Relaxed surfaces of PtHg (P4/mmm)

Miller indices refer to the conventional cell with roughly a = 3.0 Å, c = 3.8 Å. A slab's termination, or an adsorbate's site, needn't be the most stable one. Unless it was free, the lattice is the bulk crystal's, which may come from another functional.

A (100) slab (10 Hg and 10 Pt atoms), relaxed in PBEsol:
20
Lattice="2.976 0 0 0 7.7483 0 0 0 29.0998" pbc="T T F"
Pt 0 0 7.655
Hg 1.488 2.162 8.381
Hg 1.488 5.587 8.381
Pt 0 3.874 10.004
Pt 0 0 10.278
Hg 1.488 1.986 11.545
Hg 1.488 5.762 11.545
Pt 0 0 13.066
Pt 0 3.874 13.077
Hg 1.488 1.937 14.55
Hg 1.488 5.811 14.55
Pt 0 0 16.023
Pt 0 3.874 16.034
Hg 1.488 1.888 17.555
Hg 1.488 5.861 17.555
Pt 0 3.874 18.822
Pt 0 0 19.095
Hg 1.488 1.713 20.719
Hg 1.488 6.036 20.719
Pt 0 3.874 21.444

A (100) slab (5 Hg and 5 Pt atoms), relaxed in PBEsol with the first 4 atoms held:
10
Lattice="2.976 0 0 0 3.8742 0 0 0 27.6119" pbc="T T F"
Hg 1.488 1.937 11.574
Pt 0 0 13.062
Hg 1.488 1.937 14.55
Pt 0 0 16.038
Pt 0 0 7.38
Hg 1.488 1.937 8.535
Pt 0 0 10.154
Hg 1.488 1.937 17.517
Pt 0 0 19.017
Hg 1.488 1.937 20.492

A (101) slab (7 Hg and 7 Pt atoms), relaxed in PBEsol:
14
Lattice="2.976 0 0 0 4.8852 0 0 0 28.3803" pbc="T T F"
Hg 1.488 0.496 6.895
Pt 0 2.909 7.245
Pt 0 1.228 9.496
Hg 1.488 3.717 9.469
Hg 1.488 1.897 11.829
Pt 0 4.335 11.829
Hg 1.488 0.076 14.19
Pt 0 2.519 14.19
Pt 0 0.702 16.551
Hg 1.488 3.141 16.552
Hg 1.488 1.321 18.911
Pt 0 3.81 18.885
Pt 0 2.129 21.135
Hg 1.488 4.542 21.486

A (111) slab (16 Hg and 16 Pt atoms), relaxed in PBEsol:
32
Lattice="4.8852 0 0 1.2595 7.5964 0 0 0 29.0132" pbc="T T F"
Hg 1.362 7.573 7.481
Hg 2.7 1.722 7.799
Hg 1.556 4.859 8.239
Pt 3.797 6.531 8.311
Pt 5.147 2.479 8.609
Pt 4.112 4.456 9.937
Pt 1.216 0.481 10.105
Hg 1.884 3.203 10.773
Hg 4.977 7.023 10.759
Pt 4.343 2.074 11.632
Pt 2.503 5.846 11.787
Hg 4.958 4.695 12.634
Hg 1.948 0.919 12.712
Pt 2.517 3.561 13.593
Pt 5.622 7.313 13.564
Hg 4.931 2.36 14.457
Hg 3.18 6.174 14.557
Pt 2.488 1.221 15.449
Pt 5.594 4.974 15.42
Hg 0.018 0.02 16.301
Hg 3.152 3.839 16.379
Pt 0.722 2.688 17.226
Pt 3.767 6.46 17.381
Hg 1.341 5.332 18.241
Hg 3.133 1.512 18.255
Pt 0.749 0.457 18.908
Pt 3.998 4.079 19.077
Pt 2.963 6.055 20.404
Pt 4.313 2.003 20.702
Hg 1.669 3.675 20.774
Hg 5.41 6.812 21.214
Hg 1.863 0.962 21.532

A (201) slab (22 Hg and 22 Pt atoms), relaxed in PBEsol:
44
Lattice="2.976 0 0 0 16.6004 0 0 0 29.4996" pbc="T T F"
Hg 1.488 13.445 7.321
Pt 0 15.724 7.447
Hg 1.488 5.609 7.787
Hg 1.488 1.16 8.568
Pt 0 11.572 8.689
Pt 0 3.444 8.828
Hg 1.488 9.28 8.82
Pt 0 7.138 9.768
Pt 0 15.474 10.022
Hg 1.488 13.162 10.502
Hg 1.488 4.902 10.706
Pt 0 10.789 11.313
Pt 0 2.554 11.412
Hg 1.488 8.468 11.831
Hg 1.488 0.271 11.91
Pt 0 14.496 12.649
Pt 0 6.189 12.72
Hg 1.488 12.149 13.311
Hg 1.488 3.846 13.469
Pt 0 9.745 13.966
Pt 0 1.467 14.092
Hg 1.488 7.441 14.75
Hg 1.488 15.741 14.75
Pt 0 13.414 15.408
Pt 0 5.136 15.533
Hg 1.488 11.036 16.031
Hg 1.488 2.733 16.189
Pt 0 8.693 16.78
Pt 0 0.386 16.851
Hg 1.488 14.61 17.59
Hg 1.488 6.414 17.668
Pt 0 12.328 18.088
Pt 0 4.093 18.187
Hg 1.488 9.98 18.794
Hg 1.488 1.72 18.997
Pt 0 16.008 19.477
Pt 0 7.744 19.732
Hg 1.488 5.602 20.68
Pt 0 11.438 20.672
Pt 0 3.31 20.811
Hg 1.488 13.722 20.931
Hg 1.488 9.273 21.713
Pt 0 15.758 22.053
Hg 1.488 1.437 22.179

A (210) slab (24 Hg and 24 Pt atoms), relaxed in PBEsol:
48
Lattice="6.6545 0 0 0 7.7483 0 0 0 30.1907" pbc="T T F"
Pt 0.177 0 7.677
Hg 2.216 1.799 7.675
Hg 2.216 5.949 7.675
Pt 4.234 0 8.644
Hg 5.871 2.298 8.586
Hg 5.871 5.45 8.586
Pt 3.66 3.874 8.674
Pt 1.187 3.874 9.732
Pt 1.407 0 9.961
Hg 3.379 1.879 10.508
Hg 3.379 5.869 10.508
Pt 5.302 3.874 11.063
Pt 5.423 0 11.164
Hg 0.621 1.988 11.701
Hg 0.621 5.76 11.701
Pt 2.657 3.874 12.402
Pt 2.645 0 12.489
Hg 4.669 1.938 13.123
Hg 4.669 5.81 13.123
Pt 0.023 0 13.766
Pt 6.639 3.874 13.764
Hg 1.984 1.96 14.407
Hg 1.984 5.788 14.407
Pt 3.989 0 15.098
Pt 3.996 3.874 15.093
Hg 6.002 1.914 15.783
Hg 6.002 5.834 15.783
Pt 1.346 0 16.427
Pt 1.308 3.874 16.425
Hg 3.316 1.936 17.068
Hg 3.316 5.812 17.068
Pt 5.34 3.874 17.702
Pt 5.329 0 17.788
Hg 0.71 1.886 18.49
Hg 0.71 5.862 18.49
Pt 2.562 3.874 19.027
Pt 2.684 0 19.128
Hg 4.606 1.995 19.683
Hg 4.606 5.753 19.683
Pt 6.579 3.874 20.23
Pt 0.143 0 20.459
Pt 4.326 0 21.517
Pt 3.751 3.874 21.547
Hg 2.114 1.576 21.604
Hg 2.114 6.173 21.604
Hg 5.77 2.075 22.516
Pt 1.153 3.874 22.514
Hg 5.77 5.673 22.516
